Relaxed point defects in Y2HfO5 (Pnma)

Each is one defect in a periodic cell, named by the atoms that it adds and removes. Nearby atoms may have rearranged, and its site needn't be the most stable one. Unless it was free, the lattice is the bulk crystal's, which may come from another functional.

One interstitial Y atom (Hf16O80Y33, charge +3), loosely relaxed in r2SCAN:
129
Lattice="7.4844 -7.4606 0 7.4844 7.4606 0 0 0 15.6962" pbc="T T T"
O 8.66 -0.932 0.058
O 13.911 0.801 0.097
O 6.426 4.795 0.095
O 1.057 -0.932 0.2
O 4.586 2.721 0.365
O 12.075 2.876 0.363
O 4.238 -0.932 0.57
O 11.819 -0.932 0.822
Hf 11.94 -2.923 1.13
Hf 4.731 -2.756 1.136
Hf 4.731 0.892 1.135
Hf 11.939 1.059 1.132
Y 1.209 1.197 1.156
Y 8.693 4.4 1.16
Y 8.149 -2.751 1.45
Y 8.148 0.887 1.452
Y 6.586 6.528 1.551
O 10.348 -2.947 2.347
O 10.348 1.083 2.348
O 3.086 -2.876 2.431
O 3.084 1.009 2.43
O 6.016 -2.739 2.647
O 6.016 0.878 2.646
O 8.152 -4.737 2.727
O 13.158 0.791 2.748
O 8.153 2.873 2.73
O 5.676 4.804 2.747
O 8.288 -0.932 2.867
O 8.142 6.525 3.012
Y 10.32 -0.932 3.701
Y 2.701 -0.931 3.842
Y 10.064 -4.681 3.885
Y 10.064 2.816 3.887
Y 6.344 -4.71 4.023
Y 6.344 2.847 4.022
Y 6.49 -0.932 4.136
Y 6.62 6.529 4.695
O 4.413 2.759 5.037
O 11.898 2.836 5.036
O 4.505 -0.931 5.055
O 12 -0.932 5.114
O 9.74 -2.758 5.167
O 2.185 0.915 5.175
O 9.738 0.894 5.168
O 9.675 4.682 5.18
O 6.774 -2.864 5.4
O 6.774 0.999 5.401
O 6.721 -6.308 5.526
O 6.722 4.444 5.525
Y 11.861 -2.828 6.446
Y 11.862 0.965 6.446
Y 4.524 -2.791 6.494
Y 4.53 0.928 6.496
Hf 8.399 -2.789 6.698
Hf 8.399 0.926 6.698
Hf 8.44 -6.498 6.771
Hf 8.439 4.635 6.772
O 7.812 6.529 6.806
O 8.066 -0.931 7.256
O 8.277 -4.631 7.399
O 8.277 2.767 7.401
O 4.788 -4.705 7.816
O 4.834 -0.934 7.805
O 12.33 -0.933 7.819
O 4.789 2.843 7.816
O 10.127 -2.736 7.891
O 2.656 0.838 7.905
O 10.127 0.873 7.893
O 10.139 4.759 7.906
O 6.748 -2.807 8.303
O 6.742 0.944 8.3
O 6.977 -6.542 8.463
O 6.979 4.679 8.465
Hf 6.581 -0.933 8.935
Hf 6.553 -4.665 8.956
Hf 14.018 -0.933 8.982
Hf 6.553 2.803 8.957
Y 2.938 2.819 9.2
Y 10.421 2.779 9.2
Y 3.111 -0.933 9.314
Y 10.532 -0.933 9.251
O 8.212 -4.617 10.234
O 8.215 -0.932 10.227
O 8.211 2.749 10.235
O 8.257 6.529 10.226
O 5.32 -4.669 10.53
O 5.277 -0.931 10.51
O 12.778 -0.931 10.544
O 5.319 2.804 10.53
O 10.516 -2.804 10.645
O 10.516 0.941 10.645
O 3.024 -2.829 10.661
O 3.025 0.964 10.658
Y 8.527 4.623 11.55
Y 8.544 -2.811 11.586
Y 8.546 0.944 11.588
Y 1.046 0.973 11.552
Y 4.841 -2.798 11.867
Y 4.838 0.934 11.871
Y 12.3 0.962 11.887
Y 4.817 4.634 11.886
O 6.773 -6.461 12.923
O 9.113 -4.657 12.894
O 6.78 -2.824 12.909
O 6.78 0.956 12.907
O 9.101 2.79 12.901
O 6.773 4.597 12.922
O 9.028 -0.934 13.025
O 1.447 -0.936 13.071
O 4.416 -0.934 13.303
O 12.036 -0.932 13.3
O 4.504 2.749 13.253
O 11.983 2.85 13.251
Y 6.827 6.528 14.096
Y 6.896 -0.933 14.246
Y 6.597 -4.623 14.375
Hf 2.833 2.815 14.427
Y 6.605 2.757 14.368
Hf 10.314 2.78 14.428
Hf 10.333 -0.931 14.526
Hf 2.814 -0.932 14.554
O 10.71 -2.804 15.059
O 10.71 0.94 15.06
O 2.875 -2.836 15.218
O 2.875 0.97 15.215
O 8.567 -4.484 15.626
O 6.402 -2.667 15.646
O 6.402 0.804 15.645
O 8.567 2.62 15.631

One interstitial Y atom (Hf16O80Y33, charge +2, atomic moments summing to 0.6 μB), loosely relaxed in r2SCAN:
129
Lattice="7.4844 -7.4606 0 7.4844 7.4606 0 0 0 15.6962" pbc="T T T"
O 8.656 -0.948 0.062
O 6.413 4.795 0.075
O 4.601 -4.578 0.195
O 1.039 -0.916 0.171
O 13.912 0.849 0.17
O 4.597 2.714 0.375
O 4.235 -0.98 0.603
O 11.812 -0.909 0.871
Hf 11.93 -2.915 1.133
Hf 4.725 0.863 1.136
Y 1.208 1.198 1.147
Hf 4.726 -2.836 1.191
Hf 11.965 1.147 1.213
Y 8.659 4.408 1.153
Y 8.138 -2.74 1.464
Y 8.15 0.881 1.455
Y 6.567 6.528 1.539
O 10.337 -2.962 2.341
O 10.306 1.034 2.339
O 3.027 -2.8 2.411
O 3.078 1.019 2.426
O 6.016 0.877 2.645
O 8.119 -4.748 2.713
O 6.05 -2.654 2.662
O 8.17 2.868 2.724
O 5.68 4.767 2.734
O 8.299 -0.93 2.879
O 13.141 0.614 2.852
O 8.138 6.521 2.991
Y 10.343 -0.912 3.676
Y 2.691 -0.934 3.824
Y 10.144 2.818 3.819
Y 6.257 -4.717 3.947
Y 10.038 -4.677 3.884
Y 6.355 2.852 4.01
Y 6.501 -0.927 4.147
Y 6.591 6.563 4.657
O 4.5 -0.921 5.049
O 4.406 2.763 5.023
O 11.982 -0.945 5.146
O 11.883 2.838 5.122
O 9.728 -2.77 5.163
O 2.181 0.923 5.173
O 9.75 0.894 5.156
O 9.691 4.688 5.162
O 6.753 -2.867 5.408
O 6.767 1.02 5.412
O 6.712 -6.294 5.522
O 6.722 4.455 5.509
Y 11.859 -2.828 6.442
Y 4.526 -2.789 6.494
Y 4.505 0.931 6.471
Y 11.868 0.97 6.464
Hf 8.384 -2.794 6.681
Hf 8.41 0.936 6.676
Hf 8.441 4.639 6.733
Hf 8.419 -6.491 6.752
O 7.815 6.533 6.805
O 8.053 -0.927 7.22
O 8.304 -4.629 7.43
O 8.313 2.776 7.408
O 4.844 -0.913 7.806
O 12.333 -0.938 7.836
O 4.785 2.831 7.821
O 4.779 -4.696 7.856
O 10.121 -2.726 7.884
O 2.643 0.832 7.893
O 10.124 0.861 7.89
O 10.132 4.78 7.893
O 6.754 -2.804 8.307
O 6.784 0.951 8.324
O 6.957 -6.541 8.448
O 6.975 4.677 8.444
Hf 6.591 -0.926 8.933
Hf 6.556 -4.663 8.96
Hf 6.552 2.809 8.958
Hf 6.545 6.523 8.981
Y 2.894 2.819 9.168
Y 10.368 2.786 9.163
Y 3.113 -0.927 9.305
Y 10.538 -0.937 9.252
O 8.221 -4.622 10.241
O 8.225 -0.939 10.229
O 8.215 2.761 10.236
O 8.262 6.534 10.227
O 5.288 -0.929 10.509
O 5.375 -4.668 10.559
O 3.033 -2.83 10.646
O 10.524 -2.806 10.638
O 12.795 -0.94 10.552
O 10.525 0.947 10.633
O 3.034 0.965 10.648
O 5.351 2.807 10.55
Y 8.558 -2.815 11.6
Y 8.555 0.946 11.594
Y 1.063 0.978 11.571
Y 8.542 4.62 11.562
Y 4.851 -2.81 11.855
Y 4.846 0.935 11.87
Y 12.315 0.967 11.874
Y 4.821 4.632 11.891
O 6.785 -6.457 12.947
O 9.186 -4.656 12.862
O 6.787 -2.836 12.92
O 6.785 0.944 12.908
O 9.115 2.782 12.882
O 6.78 4.607 12.922
O 9.049 -0.924 13.038
O 1.465 -0.935 13.071
O 11.959 2.833 13.205
O 4.425 -0.947 13.307
O 12.042 -0.914 13.31
O 4.523 2.744 13.262
Y 6.84 6.524 14.094
Y 6.897 -0.949 14.256
Y 6.529 -4.621 14.417
Y 6.578 2.749 14.391
Hf 2.844 2.814 14.438
Hf 10.313 2.766 14.432
Hf 2.831 -0.948 14.567
Hf 10.351 -0.911 14.556
O 10.729 -2.798 15.049
O 10.689 0.948 15.133
O 2.901 0.961 15.22
O 10.31 4.612 15.208
O 8.574 -4.485 15.605
O 6.39 0.785 15.641
O 8.545 2.617 15.621
O 6.398 -2.675 15.672

One interstitial Hf atom (Hf17O80Y32, charge +4), loosely relaxed in r2SCAN:
129
Lattice="7.4844 -7.4606 0 7.4844 7.4606 0 0 0 15.6962" pbc="T T T"
O 8.678 -0.932 0.064
O 1.022 -0.933 0.2
O 13.953 0.7 0.185
O 6.469 4.895 0.184
O 4.657 -4.616 0.393
O 4.656 2.75 0.393
O 4.234 -0.933 0.59
O 11.907 -0.933 0.728
Hf 11.932 -2.898 1.146
Hf 4.744 -2.763 1.136
Hf 4.743 0.898 1.136
Hf 11.932 1.032 1.146
Y 1.235 1.196 1.179
Y 8.721 4.399 1.179
Y 8.157 -2.747 1.449
Y 8.156 0.883 1.449
Hf 6.602 6.528 1.462
O 3.1 -2.882 2.442
O 10.376 -2.937 2.377
O 3.099 1.015 2.442
O 10.376 1.072 2.377
O 6.03 -2.738 2.647
O 6.029 0.878 2.647
O 8.147 -4.74 2.737
O 13.194 0.539 2.707
O 8.148 2.876 2.737
O 5.711 5.054 2.707
O 8.104 6.528 2.805
O 8.29 -0.932 2.868
Y 2.691 -0.932 3.833
Y 10.301 -0.932 3.76
Y 10.06 -4.683 3.904
Y 10.061 2.819 3.903
Y 6.37 -4.636 4.072
Y 6.483 -0.93 4.127
Y 6.369 2.777 4.069
Y 6.555 6.529 4.574
O 4.484 -0.93 5.026
O 4.419 2.757 5.024
O 11.904 2.84 5.023
O 9.737 -2.763 5.179
O 11.988 -0.932 5.152
O 2.157 0.889 5.155
O 9.736 0.9 5.179
O 9.645 4.708 5.158
O 6.777 -2.846 5.405
O 6.778 0.984 5.404
O 6.71 -6.324 5.473
O 6.712 4.46 5.472
Y 4.489 -2.778 6.492
Y 11.885 -2.83 6.47
Y 4.496 0.916 6.495
Y 11.887 0.967 6.471
Hf 8.409 -2.788 6.721
Hf 8.409 0.926 6.72
Hf 8.403 -6.512 6.754
Hf 8.402 4.649 6.754
O 7.766 6.529 6.832
O 8.109 -0.931 7.301
O 8.238 -4.641 7.368
O 8.242 2.778 7.373
O 4.782 -4.67 7.809
O 4.828 -0.934 7.799
O 12.297 -0.933 7.838
O 4.782 2.809 7.809
O 10.13 -2.767 7.901
O 2.63 0.835 7.89
O 10.131 0.903 7.901
O 10.113 4.764 7.889
O 6.764 -2.8 8.315
O 6.757 0.937 8.309
O 6.917 -6.535 8.427
O 6.917 4.671 8.427
Hf 6.576 -0.932 8.944
Hf 6.548 -4.659 8.953
Hf 14.008 -0.932 8.97
Hf 6.547 2.795 8.953
Y 10.51 -0.932 9.247
Y 2.948 2.805 9.208
Y 10.429 2.792 9.203
Y 3.091 -0.932 9.305
O 8.208 -4.631 10.232
O 8.205 -0.932 10.242
O 8.205 2.767 10.233
O 8.241 6.527 10.22
O 5.307 -4.662 10.527
O 5.269 -0.932 10.514
O 5.303 2.797 10.525
O 10.512 -2.806 10.648
O 12.785 -0.932 10.552
O 10.512 0.943 10.647
O 3.016 -2.821 10.661
O 3.016 0.954 10.662
Y 8.543 -2.81 11.577
Y 8.543 0.944 11.577
Y 1.042 0.972 11.553
Y 8.527 4.623 11.555
Y 4.831 -2.795 11.866
Y 4.83 0.929 11.866
Y 12.303 0.963 11.873
Y 4.819 4.632 11.874
O 6.771 -6.454 12.946
O 9.091 -4.653 12.917
O 6.778 -2.824 12.909
O 6.778 0.959 12.909
O 9.09 2.784 12.918
O 6.772 4.587 12.946
O 9.031 -0.933 13.029
O 1.457 -0.935 13.078
O 4.412 -0.933 13.312
O 12.038 -0.933 13.295
O 4.501 2.747 13.261
O 11.984 2.849 13.26
Y 6.839 6.527 14.063
Y 6.913 -0.933 14.247
Y 6.631 -4.584 14.343
Y 6.633 2.719 14.342
Hf 2.834 2.818 14.431
Hf 10.319 2.776 14.432
Hf 10.347 -0.933 14.519
Hf 2.829 -0.933 14.564
O 10.702 -2.806 15.096
O 10.702 0.94 15.096
O 2.902 -2.843 15.233
O 2.902 0.977 15.233
O 8.563 -4.493 15.635
O 6.413 -2.655 15.646
O 6.413 0.79 15.646
O 8.563 2.628 15.636

One interstitial Hf atom (Hf17O80Y32, charge +3, atomic moments summing to 0.6 μB), loosely relaxed in r2SCAN:
129
Lattice="7.4844 -7.4606 0 7.4844 7.4606 0 0 0 15.6962" pbc="T T T"
O 8.669 -0.953 0.068
O 4.638 -4.594 0.199
O 0.999 -0.901 0.194
O 13.938 0.753 0.236
O 6.448 4.929 0.173
O 4.666 2.746 0.415
O 4.238 -0.976 0.611
O 11.902 -0.894 0.84
Hf 4.741 0.871 1.136
Hf 11.939 -2.889 1.156
Hf 4.734 -2.833 1.185
Hf 11.953 1.142 1.223
Y 1.238 1.202 1.164
Y 8.671 4.418 1.177
Y 8.142 -2.738 1.463
Hf 14.055 -0.905 1.481
Y 8.156 0.878 1.455
O 10.372 -2.947 2.373
O 3.043 -2.809 2.423
O 3.093 1.019 2.438
O 10.325 1.02 2.365
O 6.031 0.876 2.647
O 8.124 -4.744 2.715
O 6.054 -2.659 2.658
O 8.165 2.871 2.734
O 5.749 4.985 2.711
O 13.2 0.482 2.78
O 8.093 6.533 2.806
O 8.296 -0.934 2.881
Y 10.318 -0.917 3.729
Y 2.684 -0.938 3.822
Y 10.135 2.818 3.842
Y 10.031 -4.68 3.9
Y 6.276 -4.688 3.968
Y 6.372 2.806 4.042
Y 6.496 -0.932 4.143
Y 6.562 6.527 4.585
O 4.484 -0.929 5.029
O 4.408 2.764 5.01
O 11.885 2.842 5.124
O 9.627 4.707 5.123
O 9.728 -2.768 5.169
O 11.988 -0.944 5.155
O 2.152 0.898 5.151
O 9.746 0.896 5.163
O 6.758 -2.878 5.392
O 6.766 1.025 5.411
O 6.701 -6.319 5.477
O 6.705 4.447 5.495
Y 4.546 -2.792 6.515
Y 11.867 -2.831 6.46
Y 4.478 0.924 6.471
Y 11.885 0.964 6.482
Hf 8.388 -6.502 6.736
Hf 8.385 -2.799 6.686
Hf 8.413 0.934 6.691
Hf 8.42 4.64 6.727
O 7.786 6.525 6.814
O 8.036 -0.933 7.207
O 8.295 -4.639 7.423
O 8.331 2.778 7.423
O 12.321 -0.951 7.841
O 4.842 -0.902 7.797
O 4.774 2.811 7.82
O 4.763 -4.694 7.864
O 10.112 -2.729 7.886
O 2.62 0.821 7.873
O 10.12 0.846 7.89
O 10.127 4.79 7.867
O 6.73 -2.808 8.282
O 6.8 0.949 8.334
O 6.915 -6.54 8.416
O 6.948 4.667 8.429
Hf 6.587 -0.929 8.929
Hf 6.549 -4.664 8.958
Hf 6.54 2.803 8.964
Hf 6.542 6.52 8.975
Y 10.326 2.789 9.137
Y 2.87 2.808 9.155
Y 3.102 -0.927 9.294
Y 10.545 -0.943 9.262
O 8.219 -4.629 10.236
O 8.219 -0.951 10.227
O 8.204 2.77 10.247
O 8.25 6.534 10.231
O 5.28 -0.933 10.504
O 5.398 -4.662 10.574
O 3.019 -2.835 10.639
O 10.523 -2.817 10.64
O 12.792 -0.943 10.553
O 3.024 0.962 10.641
O 10.519 0.956 10.632
O 5.355 2.803 10.563
Y 8.557 -2.819 11.593
Y 8.551 0.939 11.578
Y 1.061 0.98 11.574
Y 8.539 4.62 11.57
Y 4.841 -2.812 11.844
Y 4.835 0.932 11.86
Y 12.316 0.976 11.86
Y 4.82 4.626 11.889
O 9.186 -4.65 12.88
O 6.781 -2.843 12.923
O 6.781 0.932 12.904
O 9.067 2.769 12.922
O 6.782 -6.44 12.967
O 9.05 -0.929 13.039
O 6.777 4.602 12.952
O 1.469 -0.926 13.083
O 11.939 2.836 13.205
O 4.416 -0.947 13.313
O 12.042 -0.907 13.31
O 4.53 2.738 13.277
Y 6.846 6.534 14.072
Y 6.904 -0.955 14.257
Y 6.638 2.7 14.333
Y 6.551 -4.587 14.388
Hf 2.855 2.825 14.445
Hf 10.311 2.767 14.441
Hf 10.356 -0.91 14.547
Hf 2.844 -0.942 14.574
O 10.744 -2.79 15.088
O 10.676 0.947 15.162
O 2.928 0.974 15.238
O 10.319 4.615 15.221
O 8.572 -4.488 15.609
O 6.404 0.775 15.638
O 8.538 2.629 15.641
O 6.406 -2.667 15.673

O in place of one Y atom (Hf16O81Y31, charge +1), loosely relaxed in r2SCAN:
128
Lattice="7.4844 -7.4606 0 7.4844 7.4606 0 0 0 15.6962" pbc="T T T"
O 8.627 2.785 0.049
O 8.565 -4.596 0.124
O 1.078 -0.998 0.118
O 8.632 -0.924 0.051
O 12.079 -0.944 0.443
O 12.078 2.809 0.443
O 4.445 -0.922 0.491
O 4.453 2.785 0.494
Hf 4.71 -2.792 1.111
Hf 4.682 0.93 1.138
Hf 12.258 0.932 1.056
Hf 4.712 4.658 1.111
Y 8.32 -6.529 1.346
Y 8.233 -2.774 1.445
Y 8.249 0.931 1.393
Y 8.235 4.64 1.442
O 3.098 -2.816 2.407
O 10.583 -2.789 2.406
O 10.629 0.938 2.379
O 3.101 0.936 2.485
O 6.061 -2.81 2.621
O 6.022 0.937 2.635
O 13.58 0.936 2.582
O 6.063 4.665 2.622
O 8.298 -4.676 2.832
O 8.269 -0.903 2.806
O 8.27 2.767 2.803
O 8.3 6.541 2.828
Y 10.234 -0.926 3.744
Y 10.222 -4.65 3.838
Y 2.742 -0.949 3.83
Y 10.227 2.794 3.76
Y 6.5 -4.694 4.041
Y 6.459 -0.927 4.04
Y 13.982 -0.903 4.031
Y 6.468 2.793 4.052
O 4.544 -0.988 5.041
O 12.02 -0.911 4.997
O 4.545 2.848 5.036
O 12.02 2.781 5.003
O 9.709 -2.748 5.143
O 9.685 4.62 5.132
O 9.738 0.927 5.184
O 6.814 -2.836 5.38
O 2.38 0.929 5.352
O 6.785 0.928 5.374
O 6.803 4.709 5.385
O 6.884 -6.533 5.473
Y 11.903 0.933 6.391
Y 4.629 -2.86 6.483
Y 12.093 -2.739 6.468
Y 4.51 0.933 6.525
Hf 8.419 -2.745 6.669
Hf 8.383 0.932 6.689
Hf 8.413 4.607 6.67
Hf 0.989 0.934 6.826
O 8.037 -0.911 7.313
O 8.038 2.773 7.314
O 8.344 -4.601 7.383
O 8.348 6.468 7.384
O 4.672 -0.988 7.743
O 4.673 2.857 7.739
O 4.868 -4.794 7.784
O 10.183 -2.619 7.833
O 12.353 -0.806 7.779
O 10.185 4.487 7.827
O 10.104 0.931 7.883
O 6.596 -2.79 8.212
O 2.65 0.933 8.203
O 6.521 0.932 8.214
O 6.609 4.655 8.218
O 7.014 -6.528 8.482
Hf 6.407 -0.922 8.924
Hf 6.406 2.787 8.922
Hf 6.619 -4.644 8.988
Hf 6.616 6.51 8.986
Y 10.319 -4.433 9.085
Y 2.83 -1.163 9.084
Y 10.607 -0.872 9.21
Y 10.602 2.736 9.207
O 8.23 -4.313 10.155
O 8.224 6.175 10.157
O 7.992 -0.861 10.255
O 7.991 2.723 10.255
O 4.982 -0.832 10.429
O 4.979 2.694 10.427
O 5.279 -4.675 10.491
O 12.763 -0.918 10.49
O 2.982 -2.938 10.618
O 10.469 -2.657 10.621
O 10.502 0.933 10.676
Y 8.496 -2.698 11.619
Y 8.489 0.931 11.593
Y 8.494 4.556 11.616
O 8.158 -6.539 11.757
Y 12.299 0.935 11.847
Y 4.727 -2.766 11.909
Y 4.728 4.632 11.913
Y 4.749 0.932 11.95
O 1.788 0.902 12.383
O 7.095 -6.527 12.67
O 6.655 0.931 12.823
O 6.666 -2.674 12.852
O 6.668 4.542 12.853
O 9.002 -0.843 13.047
O 9 2.707 13.047
O 8.903 -4.275 13.204
O 1.418 -1.319 13.2
O 4.341 -0.88 13.238
O 12.013 -0.874 13.245
O 4.348 2.745 13.239
O 12.008 2.744 13.244
Y 6.824 -0.897 14.317
Y 6.82 2.76 14.315
Y 6.814 -4.508 14.354
Y 6.809 6.378 14.356
Hf 10.283 -4.639 14.616
Hf 2.801 -0.954 14.62
Hf 10.346 -0.911 14.557
Hf 10.343 2.775 14.556
O 3.155 -2.825 15.163
O 10.65 -2.773 15.159
O 10.632 0.933 15.2
O 2.922 0.934 15.291
O 13.983 0.935 15.461
O 6.476 -2.718 15.631
O 6.45 0.93 15.637
O 6.478 4.583 15.629

O in place of one Y atom (Hf16O81Y31, charge -1), loosely relaxed in r2SCAN:
128
Lattice="7.4844 -7.4606 0 7.4844 7.4606 0 0 0 15.6962" pbc="T T T"
O 8.61 -4.737 0.112
O 8.54 -0.944 0.079
O 1.121 -0.847 0.095
O 8.521 2.794 0.057
O 4.53 -0.957 0.47
O 4.496 2.801 0.509
O 11.885 2.788 0.535
O 11.812 -0.92 0.626
Hf 4.714 -2.82 1.121
Hf 4.688 0.923 1.082
Hf 12.19 0.938 1.129
Hf 4.711 4.676 1.125
Y 8.264 4.689 1.345
Y 8.159 -6.542 1.434
Y 8.22 -2.823 1.382
Y 8.2 0.946 1.376
O 10.544 -2.836 2.436
O 3.067 0.91 2.399
O 10.517 0.97 2.432
O 3.109 -2.769 2.472
O 6.034 -2.818 2.649
O 6.01 0.95 2.625
O 13.47 0.934 2.704
O 5.992 4.683 2.693
O 8.238 -4.673 2.845
O 8.238 -0.935 2.807
O 8.237 2.833 2.798
O 8.237 6.517 2.843
Y 10.205 -0.921 3.699
Y 10.202 -4.694 3.755
Y 2.711 -0.943 3.821
Y 10.187 2.83 3.769
Y 6.429 -0.916 4.024
Y 6.456 -4.673 4.079
Y 13.953 -0.936 4.117
Y 6.456 2.833 4.06
O 11.955 -0.899 5.01
O 4.493 2.799 5.025
O 11.976 2.822 5.049
O 4.512 -0.943 5.06
O 9.602 4.656 5.143
O 9.745 -2.772 5.179
O 2.249 0.93 5.208
O 9.719 0.957 5.199
O 6.804 -2.783 5.377
O 6.783 0.95 5.384
O 6.782 -6.533 5.488
O 6.718 4.69 5.537
Y 11.877 -2.777 6.377
Y 11.879 0.953 6.401
Y 4.659 -2.824 6.544
Y 4.536 0.973 6.506
Hf 8.411 -2.757 6.682
Hf 8.38 0.956 6.711
Hf 8.446 4.651 6.746
Hf 0.965 0.941 6.763
O 8.202 -4.62 7.274
O 8.09 -0.906 7.319
O 8.052 2.807 7.335
O 8.205 6.513 7.369
O 4.836 -4.782 7.8
O 4.763 -0.912 7.759
O 12.368 -0.922 7.788
O 4.818 2.966 7.779
O 10.13 -2.707 7.88
O 10.116 0.921 7.891
O 2.715 0.977 7.939
O 10.214 4.586 7.853
O 6.568 -2.772 8.175
O 6.616 0.941 8.251
O 6.992 -6.49 8.487
O 7.05 4.692 8.82
Hf 6.518 -0.916 8.948
Hf 6.606 -4.621 9
Hf 13.996 -0.879 8.971
Hf 6.477 2.783 9.026
Y 10.363 -4.55 9.219
Y 3.05 -1.017 9.157
Y 10.508 -0.895 9.274
Y 10.574 2.732 9.258
O 8.244 -4.207 10.043
O 8.137 -0.882 10.222
O 0.904 -0.842 10.287
O 8.103 2.622 10.301
O 5.123 -0.874 10.442
O 5.264 -4.646 10.497
O 12.771 -0.886 10.526
O 5.038 2.638 10.469
O 2.97 -2.872 10.59
O 10.51 -2.699 10.637
O 2.645 0.748 10.73
O 10.503 0.919 10.688
O 1.241 0.425 11.006
Y 8.511 4.541 11.623
Y 8.529 -2.76 11.662
Y 8.518 0.899 11.678
Y 4.746 -2.807 11.909
Y 12.376 0.947 11.95
Y 4.658 0.913 11.995
Y 4.737 4.677 11.959
O 6.688 -2.767 12.838
O 6.632 0.909 12.841
O 6.695 4.609 12.815
O 6.734 -6.53 13
O 8.935 -0.902 13.088
O 8.925 2.752 13.065
O 8.999 -4.316 13.17
O 1.528 -1.431 13.193
O 4.44 -0.996 13.271
O 11.886 -0.957 13.28
O 4.451 2.824 13.279
O 11.852 2.848 13.253
Y 6.923 -4.693 14.217
Y 6.935 6.543 14.194
Y 6.732 -0.964 14.312
Y 6.73 2.8 14.3
Hf 10.306 -4.635 14.598
Hf 2.83 -0.999 14.596
Hf 10.282 -0.936 14.602
Hf 10.279 2.807 14.592
O 3.18 0.915 15.051
O 10.527 0.941 15.178
O 10.562 -2.787 15.267
O 2.993 -2.822 15.372
O 6.451 -2.859 15.631
O 6.433 0.93 15.61
O 6.44 4.722 15.635
O 13.904 0.909 15.693

O in place of one Y atom (Hf16O81Y31, charge -3), loosely relaxed in r2SCAN:
128
Lattice="7.4844 -7.4606 0 7.4844 7.4606 0 0 0 15.6962" pbc="T T T"
O 8.556 2.82 0.044
O 1.117 -0.898 0.104
O 8.6 -0.939 0.065
O 8.609 -4.631 0.154
O 11.966 2.809 0.533
O 4.443 -0.93 0.563
O 11.865 -0.897 0.596
O 4.44 2.814 0.558
Hf 4.697 -2.797 1.148
Hf 4.675 0.945 1.118
Hf 12.223 0.953 1.137
Hf 4.711 4.694 1.1
Y 8.198 -6.523 1.418
Y 8.258 0.951 1.37
Y 8.212 4.68 1.379
Y 8.207 -2.769 1.451
O 10.53 -2.791 2.402
O 3.05 0.939 2.426
O 10.538 0.972 2.436
O 3.078 -2.792 2.451
O 6.011 4.676 2.644
O 6.023 -2.786 2.673
O 5.971 0.939 2.661
O 13.482 0.942 2.706
O 8.226 -0.889 2.823
O 8.219 2.795 2.796
O 8.223 6.533 2.836
O 8.218 -4.653 2.865
Y 10.189 -4.636 3.775
Y 2.695 -0.945 3.794
Y 10.202 -0.927 3.758
Y 10.172 2.825 3.79
Y 6.435 -4.639 4.126
Y 6.425 -0.904 4.084
Y 13.933 -0.949 4.119
Y 6.42 2.789 4.058
O 11.963 -0.984 5.027
O 9.616 -2.775 5.082
O 4.469 -0.946 5.077
O 4.469 2.811 5.065
O 11.949 2.872 5.058
O 9.571 4.667 5.075
O 2.209 0.938 5.184
O 9.728 0.936 5.214
O 6.688 -6.516 5.441
O 6.765 -2.738 5.407
O 6.787 0.944 5.411
O 6.749 4.6 5.394
Y 11.864 0.936 6.409
Y 4.347 0.934 6.485
Y 4.67 -2.777 6.62
Y 4.653 4.638 6.593
Hf 8.353 -6.525 6.712
Hf 8.459 -2.777 6.682
Hf 8.383 0.931 6.748
Hf 8.438 4.646 6.691
O 7.985 6.501 7.131
O 8.016 -4.628 7.163
O 8.107 -0.944 7.32
O 8.124 2.804 7.33
O 4.799 -4.772 7.807
O 10.172 -2.792 7.848
O 12.285 -0.829 7.751
O 4.743 2.689 7.846
O 10.173 4.655 7.826
O 4.75 -0.828 7.854
O 2.539 0.919 7.883
O 10.098 0.922 7.919
O 6.522 -2.774 8.192
O 6.513 4.628 8.156
O 6.801 0.932 8.389
O 6.964 -6.535 8.506
Hf 6.591 -4.647 8.976
Hf 6.526 -0.935 8.985
Hf 6.517 2.798 8.976
Hf 6.562 6.496 8.957
Y 10.518 2.789 9.245
Y 2.921 -0.899 9.333
Y 10.543 -0.95 9.252
Y 2.922 2.743 9.346
O 8.233 6.024 9.931
O 8.238 -4.231 10.007
O 8.218 -0.913 10.215
O 8.214 2.756 10.205
O 12.665 -1.038 10.411
O 5.313 -4.634 10.522
O 3.05 -2.86 10.647
O 5.307 -0.977 10.568
O 3.089 0.918 10.561
O 5.297 2.841 10.557
O 10.504 -2.778 10.675
O 10.564 0.932 10.676
Y 8.541 -2.772 11.635
Y 8.558 0.931 11.596
Y 8.548 4.628 11.603
Y 12.455 0.908 11.85
Y 4.789 -2.793 11.941
Y 4.704 0.928 11.939
Y 4.785 4.661 11.932
O 14.51 0.126 11.984
O 6.743 0.941 12.849
O 6.733 -2.727 12.901
O 6.74 4.571 12.862
O 9.002 2.721 13.039
O 6.858 -6.407 13.131
O 8.999 -0.856 13.052
O 8.97 -4.28 13.205
O 1.597 -1.401 13.193
O 4.497 -0.931 13.33
O 11.973 -0.884 13.275
O 4.456 2.787 13.297
O 11.956 2.819 13.29
Y 6.961 6.501 14.15
Y 6.897 -4.535 14.333
Y 6.808 -0.894 14.271
Y 6.793 2.785 14.26
Hf 10.312 -4.618 14.582
Hf 2.862 -0.974 14.614
Hf 10.341 -0.9 14.563
Hf 10.332 2.809 14.554
O 3.089 0.942 15.135
O 10.665 -2.758 15.163
O 10.542 0.962 15.217
O 3.087 -2.824 15.3
O 6.435 0.938 15.645
O 6.441 4.709 15.614
O 6.453 -2.754 15.667
O 13.942 0.951 15.692
